Relaxed structures: Fd-3m TiW(110) [bcc (110)] on F-43m ZnSe(110)

3 cells of TiW(110) on 4 of ZnSe(110), with [1-1-2] along [1-10]; the film is strained by +2.8% and +2.8% in the plane and −3.1% along its normal. The learned potential PET-MAD placed the film on the substrate, for up to three pairs of terminations. DFT then relaxed up to 6 Å on each side of the interface, with the rest of the substrate held and the rest of the film rigid, and the same atoms of each slab alone.

The strained slab of Fd-3m TiW(110) [bcc (110)] alone (36 Ti and 36 W atoms), relaxed in r2SCAN+rVV10:
72
Lattice="7.9828 0 0 0 11.2894 0 0 0 24" pbc="T T F"
Ti 2.86 2.69 6.561
Ti 5.628 3.543 6.561
Ti 5.521 6.453 6.561
Ti 0.306 7.306 6.561
Ti 0.2 10.216 6.561
Ti 2.967 11.069 6.561
W 5.626 0.734 6.75
W 0.202 1.734 6.75
W 0.304 4.498 6.75
W 2.863 5.497 6.75
W 2.965 8.261 6.75
W 5.524 9.26 6.75
W 1.588 0.759 8.714
W 4.241 1.711 8.714
W 4.249 4.522 8.714
W 6.901 5.474 8.714
W 6.91 8.285 8.714
W 1.58 9.237 8.714
Ti 6.907 2.646 8.765
Ti 1.581 3.587 8.765
Ti 1.585 6.409 8.765
Ti 4.242 7.35 8.765
Ti 4.247 10.172 8.765
Ti 6.903 11.114 8.765
W 5.555 0.777 10.936
W 0.273 1.692 10.935
Ti 2.931 2.635 10.911
Ti 5.559 3.597 10.911
W 0.233 4.54 10.936
W 2.934 5.456 10.935
Ti 5.592 6.398 10.911
Ti 0.237 7.36 10.911
W 2.894 8.303 10.936
W 5.595 9.219 10.935
Ti 0.27 10.161 10.911
Ti 2.898 11.123 10.911
W 1.579 0.768 13.08
W 4.248 1.701 13.082
Ti 6.908 2.644 13.081
Ti 1.583 3.588 13.081
W 4.239 4.531 13.08
W 6.91 5.465 13.082
Ti 1.586 6.408 13.081
Ti 4.244 7.351 13.081
W 6.901 8.294 13.08
W 1.588 9.228 13.082
Ti 4.247 10.171 13.081
Ti 6.905 11.114 13.081
Ti 2.922 2.64 15.249
Ti 5.564 3.595 15.249
Ti 5.583 6.403 15.249
Ti 0.242 7.358 15.249
Ti 0.262 10.166 15.249
Ti 2.903 11.121 15.249
W 5.572 0.766 15.291
W 0.255 1.706 15.291
W 0.25 4.53 15.291
W 2.916 5.469 15.291
W 2.911 8.293 15.291
W 5.577 9.232 15.291
W 1.595 0.76 17.293
W 4.225 1.713 17.291
W 4.256 4.524 17.293
W 6.886 5.476 17.291
W 6.917 8.287 17.293
W 1.564 9.239 17.291
Ti 6.878 2.667 17.444
Ti 1.556 6.43 17.444
Ti 4.217 10.193 17.444
Ti 1.607 3.572 17.45
Ti 4.268 7.335 17.45
Ti 6.929 11.098 17.45
